Relaxed structures from a DFT study of Ge on As's site at the antiphase boundary on (110) in AlAs (F-43m)

They can include metastable forms and reference structures, such as a clean host or a free molecule. Learned potentials proposed many of the starting structures, and made any amorphous part.

A guest at one site (Al108As107Ge, charge -1), relaxed in r2SCAN:
216
Lattice="0 11.3577 0 -12.0466 0 0 0 0 36.3408" pbc="T T T"
Al -10.039 3.049 0.913
Al -6.027 3.052 0.917
Al -2.005 3.052 0.917
As -8.032 4.474 0.889
As -4.016 4.467 0.888
As 0.001 4.474 0.889
Al -10.039 8.737 0.913
Al -6.022 8.741 0.911
Al -2.01 8.741 0.911
As -8.031 10.156 0.89
As -4.016 10.161 0.891
As -0.001 10.156 0.89
Al -12.035 0.219 2.903
Al -8.043 0.219 2.903
Al -4.016 0.222 2.903
As -10.039 1.648 2.924
As -6.028 1.634 2.931
As -2.004 1.634 2.931
Al -8.026 5.904 2.893
Al -4.016 5.892 2.891
Al -0.006 5.904 2.893
As -10.039 7.316 2.921
As -6.015 7.315 2.915
As -2.017 7.315 2.915
Al -6.034 3.082 4.944
Al -1.998 3.083 4.944
As -12.044 4.493 4.869
As -8.034 4.493 4.869
As -4.016 4.478 4.879
Al -10.039 8.763 4.933
Al -6.025 8.751 4.931
Al -2.006 8.751 4.931
As -8.021 10.148 4.879
As -0.01 10.148 4.879
As -4.016 10.155 4.887
Al -10.039 3.057 4.984
Ge -10.04 1.525 6.893
As -6.019 1.532 6.891
As -2.015 1.533 6.891
As -10.039 7.22 6.891
As -6.026 7.213 6.897
As -2.005 7.213 6.897
Al -12.025 0.102 6.979
Al -8.055 0.102 6.978
Al -4.017 0.094 6.988
Al -12.042 5.749 6.987
Al -8.036 5.749 6.987
Al -4.016 5.758 6.984
Al -8.012 9.852 8.938
Al -0.021 9.852 8.938
As -6.031 2.717 9.049
As -2 2.717 9.049
Al -12.012 4.156 8.974
Al -8.066 4.157 8.974
Al -4.016 4.162 8.962
Al -4.016 9.845 8.959
As -10.039 2.702 9.064
As -10.04 8.404 9.051
As -6.017 8.379 9.066
As -2.016 8.379 9.066
Al -10.039 1.211 11.007
Al -6.031 1.178 11.003
Al -2.001 1.177 11.003
Al -10.04 6.863 11.005
Al -6.018 6.851 11.022
Al -2.014 6.851 11.022
As -4.016 5.441 11.074
As -8.027 5.461 11.072
As -0.005 5.461 11.071
As -12.039 11.134 11.057
As -8.039 11.134 11.056
As -4.016 11.136 11.064
As -10.04 2.62 13.043
As -6.028 2.619 13.022
As -2.004 2.619 13.021
As -10.039 8.304 13.021
As -6.022 8.306 13.026
As -2.01 8.306 13.026
Al -8.033 9.725 13.044
Al 0 9.725 13.044
Al -12.043 4.041 13.053
Al -8.036 4.041 13.053
Al -4.016 4.028 13.057
Al -4.016 9.724 13.052
Al -10.039 1.205 15.047
Al -6.027 1.203 15.035
Al -2.005 1.203 15.035
Al -10.039 6.885 15.033
Al -6.023 6.884 15.036
Al -2.009 6.884 15.036
As -8.031 5.465 15.06
As -4.016 5.462 15.057
As -0.001 5.465 15.06
As -8.033 11.14 15.059
As -4.016 11.146 15.059
As 0 11.14 15.059
As -10.039 2.624 17.068
As -6.025 2.624 17.058
As -2.008 2.624 17.058
Al -8.032 4.046 17.054
Al -4.016 4.045 17.053
Al 0 4.046 17.054
As -10.039 8.301 17.059
As -6.023 8.302 17.06
As -2.009 8.302 17.06
Al -8.031 9.722 17.053
Al -4.016 9.725 17.053
Al -0.001 9.722 17.053
Al -10.039 1.205 19.075
Al -6.024 1.206 19.069
Al -2.008 1.205 19.069
As -8.031 5.465 19.061
As -4.016 5.464 19.06
As -0.001 5.465 19.061
Al -10.039 6.884 19.07
Al -6.023 6.884 19.07
Al -2.009 6.884 19.07
As -8.032 11.143 19.06
As -4.016 11.144 19.06
As -0.001 11.143 19.06
As -10.039 2.625 21.098
As -6.024 2.624 21.094
As -2.008 2.624 21.094
Al -8.032 4.043 21.056
Al -4.016 4.042 21.055
Al -0.001 4.043 21.056
As -10.039 8.304 21.094
As -6.023 8.304 21.095
As -2.009 8.304 21.095
Al -8.031 9.721 21.055
Al -4.016 9.722 21.055
Al -0.001 9.721 21.055
Al -10.039 1.183 23.099
Al -6.024 1.184 23.097
Al -2.008 1.184 23.097
As -8.031 5.457 23.051
As -4.016 5.456 23.051
As -0.001 5.457 23.051
Al -10.039 6.863 23.097
Al -6.024 6.863 23.097
Al -2.009 6.863 23.097
As -8.032 11.135 23.051
As -4.016 11.135 23.051
As -0.001 11.135 23.051
As -10.039 2.715 25.063
As -6.024 2.715 25.062
As -2.008 2.715 25.062
As -10.039 8.394 25.062
As -6.024 8.394 25.062
As -2.008 8.394 25.062
Al -8.032 4.177 25.154
Al -4.016 4.176 25.154
Al -0.001 4.177 25.154
Al -8.031 9.855 25.154
Al -4.016 9.856 25.154
Al -0.001 9.855 25.154
Al -8.032 0.083 27.137
Al -4.016 0.083 27.137
Al 0 0.083 27.137
Al -8.031 5.762 27.137
Al -4.016 5.761 27.137
Al -0.001 5.762 27.137
As -10.039 1.544 27.227
As -6.024 1.544 27.228
As -2.008 1.544 27.228
As -10.039 7.223 27.227
As -6.024 7.223 27.228
As -2.008 7.223 27.228
Al -10.039 3.076 29.193
Al -6.024 3.076 29.194
Al -2.008 3.076 29.194
As -8.031 4.482 29.238
As -4.016 4.482 29.239
As -0.001 4.482 29.238
Al -10.039 8.755 29.194
Al -6.023 8.755 29.194
Al -2.008 8.755 29.194
As -8.031 10.161 29.238
As -4.016 10.162 29.239
As -0.001 10.161 29.238
Al -8.032 0.217 31.235
Al -4.016 0.217 31.236
Al 0 0.217 31.235
As -10.039 1.635 31.193
As -6.024 1.635 31.196
As -2.008 1.635 31.196
Al -8.031 5.896 31.235
Al -4.016 5.896 31.236
Al -0.001 5.896 31.235
As -10.039 7.314 31.195
As -6.023 7.314 31.195
As -2.009 7.314 31.195
Al -10.039 3.055 33.217
Al -6.025 3.055 33.222
Al -2.007 3.055 33.222
As -8.032 4.475 33.229
As -4.016 4.474 33.23
As 0 4.475 33.229
Al -10.039 8.732 33.221
Al -6.023 8.733 33.221
Al -2.009 8.733 33.221
As -8.031 10.152 33.229
As -4.016 10.154 33.231
As 0 10.152 33.229
Al -12.045 0.215 35.236
Al -8.033 0.215 35.236
Al -4.016 0.219 35.237
As -10.039 1.638 35.223
As -6.026 1.637 35.23
As -2.006 1.637 35.231
Al -8.031 5.893 35.238
Al -4.016 5.893 35.239
Al -0.001 5.893 35.238
As -10.039 7.315 35.231
As -6.023 7.316 35.23
As -2.009 7.316 35.23

A guest at one site (Al108As107Ge, charge -1), relaxed in r2SCAN:
216
Lattice="0 11.3577 0 -12.0466 0 0 0 0 36.3408" pbc="T T T"
Al -10.05 3.056 0.922
Al -6.024 3.06 0.918
Al -1.998 3.056 0.922
As -8.036 4.473 0.896
As -4.012 4.473 0.896
As -0.001 4.485 0.879
Al -10.034 8.741 0.909
Al -6.024 8.729 0.909
Al -2.014 8.741 0.909
As -8.024 10.153 0.88
As -4.024 10.153 0.88
As -0.001 10.154 0.888
Al -8.034 0.215 2.886
Al -4.014 0.215 2.886
Al -0.001 0.227 2.892
As -10.029 1.626 2.928
As -6.024 1.63 2.925
As -2.019 1.626 2.928
Al -8.042 5.901 2.903
Al -4.006 5.901 2.903
Al -0.001 5.878 2.924
As -10.041 7.325 2.908
As -6.024 7.309 2.923
As -2.007 7.325 2.908
Al -10.08 3.102 4.936
Al -6.024 3.09 4.926
Al -1.968 3.102 4.936
As -8.03 4.468 4.879
As -4.019 4.468 4.879
Ge -0.001 4.491 4.886
Al -10.041 8.745 4.93
Al -2.007 8.745 4.93
Al -6.024 8.753 4.931
As -8.032 10.156 4.881
As -4.016 10.156 4.881
As -0.001 10.157 4.88
As -10.025 1.526 6.891
As -6.024 1.54 6.887
As -2.023 1.526 6.891
As -10.051 7.223 6.908
As -6.024 7.21 6.894
As -1.996 7.222 6.908
Al -8.026 0.075 6.988
Al -4.022 0.074 6.988
Al -0.001 0.086 6.981
Al 0 5.749 6.955
Al -8.044 5.761 6.969
Al -4.003 5.761 6.969
As -10.045 2.71 9.05
As -2.002 2.71 9.05
Al -8.039 4.17 8.951
Al -4.008 4.17 8.951
Al 0 4.194 8.953
Al -8.021 9.849 8.969
Al -4.027 9.848 8.969
Al -0.001 9.852 8.961
As -6.024 2.717 9.051
As -10.031 8.406 9.066
As -6.024 8.379 9.062
As -2.018 8.405 9.066
Al -10.04 1.186 11.009
Al -6.024 1.189 11.013
Al -2.008 1.186 11.009
Al -6.024 6.848 11.014
Al -10.042 6.862 11.011
Al -2.006 6.862 11.011
As -8.036 5.45 11.065
As -4.012 5.45 11.065
As -0.001 5.453 11.079
As -8.029 11.14 11.072
As -4.019 11.14 11.072
As 0 11.138 11.069
As -10.041 2.622 13.028
As -6.024 2.627 13.027
As -2.007 2.622 13.028
As -10.039 8.302 13.027
As -6.024 8.3 13.023
As -2.009 8.302 13.027
Al -8.035 4.041 13.054
Al -4.013 4.041 13.054
Al -0.001 4.043 13.062
Al -8.031 9.72 13.054
Al -4.017 9.72 13.054
Al -0.001 9.721 13.053
Al -10.039 1.204 15.039
Al -6.024 1.205 15.038
Al -2.008 1.204 15.039
Al -10.04 6.885 15.04
Al -6.024 6.883 15.038
Al -2.008 6.885 15.04
As -8.032 5.465 15.06
As -4.015 5.465 15.06
As 0 5.465 15.067
As -8.031 11.142 15.061
As -4.017 11.142 15.061
As 0 11.142 15.061
As -10.039 2.623 17.061
As -6.024 2.623 17.06
As -2.008 2.623 17.061
Al -8.032 4.045 17.055
Al -4.016 4.045 17.055
Al 0 4.045 17.06
As -10.039 8.303 17.062
As -6.024 8.301 17.06
As -2.009 8.303 17.062
Al -8.031 9.724 17.057
Al -4.016 9.724 17.057
Al 0 9.724 17.057
Al -10.039 1.205 19.073
Al -6.024 1.206 19.072
Al -2.008 1.205 19.073
As -8.032 5.464 19.061
As -4.016 5.464 19.061
As 0 5.464 19.063
Al -10.039 6.884 19.073
Al -6.024 6.883 19.072
Al -2.008 6.884 19.073
As -8.031 11.143 19.061
As -4.016 11.143 19.061
As 0 11.143 19.061
As -10.039 2.624 21.096
As -6.024 2.624 21.095
As -2.008 2.624 21.096
Al -8.032 4.042 21.058
Al -4.016 4.042 21.058
Al 0 4.042 21.059
As -10.039 8.303 21.096
As -6.024 8.303 21.095
As -2.008 8.303 21.096
Al -8.031 9.721 21.058
Al -4.016 9.721 21.058
Al 0 9.721 21.058
Al -10.039 1.183 23.1
Al -6.024 1.183 23.1
Al -2.008 1.183 23.1
As -8.032 5.456 23.052
As -4.016 5.456 23.052
As 0 5.456 23.052
Al -10.039 6.862 23.1
Al -6.024 6.862 23.1
Al -2.008 6.862 23.1
As -8.031 11.135 23.052
As -4.016 11.135 23.052
As 0 11.135 23.052
As -10.039 2.715 25.063
As -6.024 2.715 25.063
As -2.008 2.715 25.063
As -10.039 8.394 25.063
As -6.024 8.393 25.063
As -2.008 8.394 25.063
Al -8.032 4.176 25.156
Al -4.016 4.176 25.156
Al 0 4.176 25.154
Al -8.031 9.855 25.155
Al -4.016 9.855 25.155
Al 0 9.855 25.156
Al -8.031 0.083 27.138
Al -4.016 0.083 27.138
Al 0 0.083 27.139
Al -8.032 5.761 27.139
Al -4.016 5.761 27.139
Al 0 5.762 27.136
As -10.039 1.543 27.228
As -6.024 1.544 27.228
As -2.008 1.543 27.228
As -10.039 7.223 27.228
As -6.024 7.222 27.228
As -2.008 7.223 27.228
Al -10.039 3.076 29.196
Al -6.024 3.076 29.196
Al -2.008 3.076 29.196
As -8.032 4.482 29.24
As -4.016 4.482 29.24
As 0 4.482 29.234
Al -10.039 8.756 29.195
Al -6.024 8.754 29.196
Al -2.009 8.755 29.195
As -8.031 10.161 29.238
As -4.017 10.161 29.238
As 0 10.161 29.239
Al -8.031 0.217 31.236
Al -4.017 0.217 31.236
Al 0 0.216 31.237
As -10.039 1.634 31.195
As -6.024 1.636 31.196
As -2.009 1.634 31.195
Al -8.032 5.897 31.238
Al -4.015 5.897 31.238
Al 0 5.896 31.23
As -10.039 7.315 31.194
As -6.024 7.314 31.196
As -2.008 7.315 31.194
Al -10.041 3.054 33.222
Al -6.024 3.059 33.221
Al -2.007 3.054 33.222
As -8.034 4.475 33.23
As -4.014 4.475 33.23
As -0.001 4.474 33.218
Al -10.039 8.734 33.222
Al -6.024 8.733 33.224
Al -2.009 8.734 33.222
As -8.031 10.154 33.23
As -4.017 10.154 33.23
As -0.001 10.153 33.231
Al -8.03 0.222 35.235
Al -4.018 0.222 35.235
Al -0.001 0.218 35.239
As -10.039 1.639 35.232
As -6.024 1.644 35.229
As -2.009 1.639 35.232
Al -8.035 5.891 35.242
Al -4.012 5.891 35.242
Al -0.001 5.888 35.23
As -10.041 7.315 35.228
As -6.024 7.308 35.229
As -2.007 7.315 35.228

A guest at one site (Al108As107Ge, charge -1), relaxed in r2SCAN:
216
Lattice="0 11.3577 0 -12.0466 0 0 0 0 36.3408" pbc="T T T"
Al -6.034 3.058 0.921
Al -1.998 3.058 0.921
As -12.044 4.483 0.878
As -8.034 4.483 0.878
As -4.016 4.467 0.889
Al -10.039 8.744 0.908
Al -6.022 8.731 0.899
Al -2.01 8.731 0.899
As -8.019 10.14 0.892
As -0.013 10.14 0.892
As -4.016 10.151 0.892
Al -10.039 3.032 0.955
Al -12.012 0.237 2.891
Al -8.067 0.236 2.891
Al -4.016 0.23 2.891
Ge -10.039 1.624 2.933
As -6.022 1.621 2.925
As -2.01 1.621 2.925
Al -8.029 5.894 2.886
Al -4.016 5.895 2.887
Al -0.003 5.894 2.886
As -10.039 7.313 2.922
As -6.02 7.312 2.92
As -2.012 7.312 2.92
Al -10.039 3.068 4.881
Al -6.034 3.08 4.913
Al -1.998 3.081 4.913
As -8.03 4.498 4.891
As -4.016 4.477 4.88
As -0.002 4.498 4.89
Al -6.022 8.745 4.933
Al -2.009 8.745 4.933
Al -10.039 8.763 4.924
As -8.016 10.143 4.879
As -0.015 10.143 4.879
As -4.016 10.153 4.879
As -6.029 1.54 6.883
As -2.003 1.54 6.883
As -10.039 1.57 6.884
As -10.039 7.222 6.893
As -6.018 7.213 6.904
As -2.014 7.214 6.904
Al -12.032 0.086 6.964
Al -8.047 0.086 6.964
Al -4.016 0.086 6.971
Al -8.03 5.765 6.982
Al -4.016 5.75 6.982
Al -0.002 5.765 6.982
Al -12.039 4.169 8.96
Al -8.039 4.169 8.961
Al -4.015 4.162 8.959
Al -12.044 9.861 8.952
Al -8.034 9.861 8.952
Al -4.016 9.86 8.959
As -10.039 2.704 9.071
As -6.028 2.71 9.051
As -2.003 2.709 9.051
As -10.039 8.396 9.056
As -6.023 8.401 9.059
As -2.009 8.401 9.059
Al -10.039 1.182 11.023
Al -6.027 1.182 11.011
Al -2.005 1.182 11.011
Al -10.039 6.862 11.011
Al -6.023 6.864 11.012
Al -2.009 6.864 11.012
As -8.03 5.457 11.068
As -4.016 5.455 11.064
As -0.002 5.457 11.068
As -8.032 11.132 11.069
As -4.016 11.138 11.07
As 0 11.132 11.07
As -10.039 2.625 13.033
As -6.024 2.625 13.024
As -2.008 2.625 13.024
As -10.039 8.301 13.026
As -6.023 8.302 13.027
As -2.009 8.302 13.027
Al -8.032 4.044 13.056
Al -4.016 4.043 13.053
Al 0 4.044 13.056
Al -8.031 9.719 13.056
Al -4.016 9.722 13.055
Al -0.001 9.719 13.056
Al -10.039 1.205 15.044
Al -6.024 1.206 15.039
Al -2.008 1.206 15.039
Al -10.039 6.884 15.04
Al -6.023 6.883 15.041
Al -2.009 6.883 15.041
As -8.031 5.465 15.061
As -4.016 5.463 15.059
As -0.001 5.465 15.061
As -8.031 11.143 15.06
As -4.016 11.144 15.06
As 0 11.143 15.06
As -10.039 2.624 17.064
As -6.024 2.623 17.06
As -2.008 2.623 17.06
Al -8.031 4.045 17.058
Al -4.016 4.045 17.057
Al 0 4.045 17.058
As -10.039 8.302 17.061
As -6.023 8.302 17.061
As -2.009 8.302 17.061
Al -8.031 9.724 17.057
Al -4.016 9.725 17.057
Al -0.001 9.724 17.057
Al -10.039 1.205 19.076
Al -6.024 1.205 19.074
Al -2.008 1.205 19.074
As -8.031 5.465 19.061
As -4.016 5.464 19.06
As -0.001 5.465 19.061
Al -10.039 6.884 19.074
Al -6.023 6.884 19.074
Al -2.008 6.884 19.074
As -8.031 11.143 19.061
As -4.016 11.143 19.061
As 0 11.143 19.061
As -10.039 2.624 21.096
As -6.024 2.624 21.095
As -2.008 2.624 21.095
Al -8.031 4.042 21.059
Al -4.016 4.042 21.059
Al 0 4.042 21.059
As -10.039 8.303 21.095
As -6.023 8.303 21.095
As -2.008 8.303 21.095
Al -8.031 9.721 21.059
Al -4.016 9.721 21.059
Al -0.001 9.721 21.059
Al -10.039 1.183 23.101
Al -6.024 1.183 23.101
Al -2.008 1.183 23.101
As -8.031 5.456 23.052
As -4.016 5.455 23.052
As -0.001 5.456 23.052
Al -10.039 6.862 23.101
Al -6.023 6.862 23.101
Al -2.008 6.862 23.101
As -8.031 11.134 23.052
As -4.016 11.135 23.052
As 0 11.134 23.052
As -10.039 2.714 25.061
As -6.024 2.714 25.064
As -2.008 2.714 25.064
As -10.039 8.393 25.064
As -6.023 8.393 25.063
As -2.008 8.393 25.063
Al -8.032 4.175 25.156
Al -4.016 4.175 25.157
Al 0 4.175 25.157
Al -8.031 9.854 25.157
Al -4.016 9.855 25.157
Al -0.001 9.854 25.157
Al -8.032 0.082 27.141
Al -4.016 0.082 27.141
Al 0 0.082 27.141
Al -8.031 5.761 27.14
Al -4.016 5.76 27.14
Al -0.001 5.761 27.14
As -10.039 1.544 27.226
As -6.024 1.543 27.229
As -2.008 1.543 27.229
As -10.039 7.221 27.228
As -6.023 7.221 27.228
As -2.009 7.221 27.228
Al -10.039 3.076 29.193
Al -6.025 3.076 29.199
Al -2.007 3.076 29.199
As -8.032 4.483 29.239
As -4.016 4.481 29.24
As 0 4.483 29.239
Al -10.039 8.753 29.198
Al -6.023 8.754 29.197
Al -2.009 8.754 29.197
As -8.031 10.159 29.239
As -4.016 10.161 29.24
As -0.001 10.159 29.239
Al -8.033 0.215 31.238
Al -4.016 0.22 31.238
Al 0.001 0.215 31.238
As -10.039 1.634 31.187
As -6.026 1.634 31.196
As -2.006 1.634 31.196
Al -8.031 5.895 31.24
Al -4.016 5.894 31.24
Al -0.001 5.895 31.24
As -10.039 7.313 31.197
As -6.023 7.313 31.195
As -2.009 7.313 31.195
Al -10.039 3.047 33.22
Al -6.028 3.051 33.227
Al -2.004 3.051 33.227
As -12.045 4.473 33.23
As -8.033 4.473 33.229
As -4.016 4.464 33.227
Al -10.039 8.735 33.224
Al -6.022 8.739 33.22
Al -2.01 8.739 33.22
As -8.031 10.154 33.232
As -4.016 10.16 33.23
As -0.001 10.154 33.232
Al -12.036 0.214 35.248
Al -8.042 0.214 35.248
Al -4.016 0.221 35.243
As -10.039 1.646 35.226
As -6.028 1.635 35.237
As -2.003 1.635 35.237
Al -8.026 5.899 35.236
Al -4.016 5.885 35.233
Al -0.006 5.899 35.236
As -10.039 7.315 35.229
As -6.015 7.312 35.219
As -2.017 7.312 35.219

A guest at one site (Al108As107Ge, charge -1), relaxed in r2SCAN:
216
Lattice="0 11.3577 0 -12.0466 0 0 0 0 36.3408" pbc="T T T"
Al -10.079 3.08 0.906
Al -6.024 3.07 0.905
Al -1.968 3.08 0.905
As -8.03 4.462 0.89
As -4.017 4.461 0.89
Ge 0 4.471 0.889
Al -10.04 8.728 0.905
Al -6.023 8.734 0.905
Al -2.007 8.728 0.905
As -8.03 10.151 0.89
As -4.016 10.151 0.891
As 0 10.153 0.891
Al 0 5.875 2.847
Al -8.03 0.214 2.893
Al -4.016 0.214 2.893
Al 0 0.227 2.887
As -10.027 1.622 2.925
As -6.023 1.632 2.921
As -2.019 1.623 2.925
Al -8.041 5.9 2.873
Al -4.005 5.901 2.873
As -10.042 7.322 2.937
As -6.023 7.307 2.923
As -2.004 7.322 2.937
Al -10.05 3.078 4.911
Al -6.023 3.082 4.915
Al -1.996 3.079 4.912
As -8.035 4.481 4.873
As -4.011 4.481 4.873
As 0 4.497 4.892
Al -6.023 8.745 4.925
Al -10.033 8.761 4.922
Al -2.014 8.761 4.922
As -8.021 10.157 4.892
As -4.026 10.158 4.892
As 0 10.16 4.882
As -10.039 1.545 6.888
As -6.023 1.549 6.892
As -2.008 1.546 6.888
As -10.041 7.222 6.892
As -6.023 7.21 6.893
As -2.006 7.222 6.892
Al -8.029 0.088 6.98
Al -4.017 0.089 6.98
Al 0 0.085 6.975
Al -8.037 5.756 6.973
Al -4.01 5.756 6.973
Al 0 5.758 6.988
Al -8.035 4.174 8.959
Al -4.012 4.174 8.959
Al 0 4.176 8.969
Al -8.03 9.854 8.959
Al -4.016 9.854 8.959
Al 0 9.854 8.958
As -10.04 2.712 9.057
As -6.023 2.718 9.058
As -2.006 2.712 9.057
As -10.038 8.394 9.057
As -6.023 8.391 9.054
As -2.009 8.394 9.057
Al -10.039 1.182 11.014
Al -6.023 1.184 11.014
Al -2.008 1.181 11.014
Al -10.039 6.863 11.015
Al -6.023 6.861 11.013
Al -2.008 6.863 11.015
As -8.032 5.456 11.067
As -4.015 5.456 11.067
As 0 5.457 11.076
As -8.03 11.134 11.069
As -4.017 11.134 11.069
As 0 11.133 11.069
As -10.039 2.623 13.026
As -6.023 2.624 13.025
As -2.008 2.623 13.026
As -10.038 8.303 13.027
As -6.023 8.302 13.025
As -2.008 8.303 13.027
Al -8.031 4.042 13.056
Al -4.015 4.042 13.056
Al 0 4.041 13.061
Al -8.031 9.721 13.058
Al -4.016 9.721 13.058
Al 0 9.72 13.057
Al -10.039 1.205 15.042
Al -6.023 1.205 15.042
Al -2.008 1.205 15.042
Al -10.039 6.883 15.042
Al -6.023 6.883 15.041
Al -2.008 6.884 15.042
As -8.031 5.464 15.06
As -4.015 5.464 15.06
As 0 5.464 15.063
As -8.031 11.143 15.06
As -4.016 11.143 15.06
As 0 11.143 15.06
As -10.039 2.623 17.061
As -6.023 2.623 17.06
As -2.008 2.623 17.061
Al -8.031 4.045 17.059
Al -4.015 4.045 17.059
Al 0 4.045 17.06
As -10.039 8.302 17.061
As -6.023 8.301 17.06
As -2.008 8.302 17.061
Al -8.031 9.724 17.059
Al -4.016 9.724 17.059
Al 0 9.724 17.059
Al -10.039 1.204 19.075
Al -6.023 1.205 19.075
Al -2.008 1.204 19.075
As -8.031 5.464 19.061
As -4.015 5.464 19.061
As 0 5.464 19.061
Al -10.039 6.884 19.075
Al -6.023 6.883 19.076
Al -2.008 6.884 19.076
As -8.031 11.143 19.061
As -4.016 11.143 19.061
As 0 11.143 19.061
As -10.039 2.623 21.095
As -6.023 2.624 21.095
As -2.008 2.623 21.095
Al -8.031 4.042 21.061
Al -4.015 4.042 21.061
Al 0 4.041 21.059
As -10.039 8.303 21.095
As -6.023 8.302 21.095
As -2.008 8.303 21.095
Al -8.031 9.721 21.06
Al -4.016 9.721 21.06
Al 0 9.721 21.061
As 0 5.456 23.049
Al -10.039 1.183 23.103
Al -6.023 1.183 23.103
Al -2.008 1.183 23.103
As -8.031 5.455 23.052
As -4.015 5.455 23.052
Al -10.039 6.861 23.102
Al -6.023 6.861 23.103
Al -2.008 6.861 23.102
As -8.031 11.134 23.052
As -4.016 11.134 23.052
As 0 11.134 23.052
As -10.039 2.714 25.064
As -6.023 2.715 25.064
As -2.008 2.714 25.063
As -10.038 8.394 25.062
As -6.023 8.392 25.064
As -2.008 8.394 25.062
Al -8.032 4.175 25.159
Al -4.015 4.175 25.159
Al 0 4.175 25.154
Al -8.03 9.854 25.158
Al -4.016 9.854 25.158
Al 0 9.854 25.158
Al -8.03 0.081 27.141
Al -4.017 0.081 27.141
Al 0 0.081 27.142
Al -8.032 5.761 27.142
Al -4.014 5.761 27.142
Al 0 5.763 27.134
As -10.039 1.541 27.228
As -6.023 1.544 27.229
As -2.008 1.541 27.228
As -10.039 7.223 27.228
As -6.023 7.221 27.229
As -2.008 7.223 27.228
Al -10.041 3.074 29.199
Al -6.023 3.079 29.198
Al -2.006 3.074 29.198
As -8.033 4.481 29.24
As -4.014 4.481 29.24
As 0 4.482 29.227
Al -10.038 8.755 29.2
Al -6.023 8.753 29.201
Al -2.008 8.755 29.2
As -8.03 10.161 29.239
As -4.017 10.161 29.239
As 0 10.161 29.241
Al -8.029 0.223 31.236
Al -4.017 0.223 31.236
Al 0 0.219 31.241
As -10.039 1.636 31.197
As -6.023 1.642 31.196
As -2.008 1.637 31.197
Al -8.035 5.892 31.243
Al -4.011 5.892 31.243
Al 0 5.889 31.231
As -10.04 7.312 31.194
As -6.023 7.304 31.193
As -2.006 7.313 31.194
Al -10.049 3.055 33.232
Al -6.023 3.06 33.229
Al -1.998 3.054 33.233
As -8.036 4.473 33.237
As -4.011 4.473 33.237
As 0 4.483 33.219
Al -10.034 8.74 33.221
Al -6.023 8.726 33.218
Al -2.014 8.74 33.221
As -8.022 10.151 33.22
As -4.025 10.151 33.219
As 0 10.153 33.229
Al -8.031 0.212 35.227
Al -4.015 0.211 35.227
Al 0 0.224 35.234
As -10.026 1.624 35.232
As -6.023 1.633 35.233
As -2.02 1.624 35.232
Al -8.041 5.898 35.246
Al -4.005 5.898 35.246
As -10.041 7.325 35.217
As -6.023 7.31 35.23
As -2.004 7.324 35.217
Al 0.001 5.871 35.269
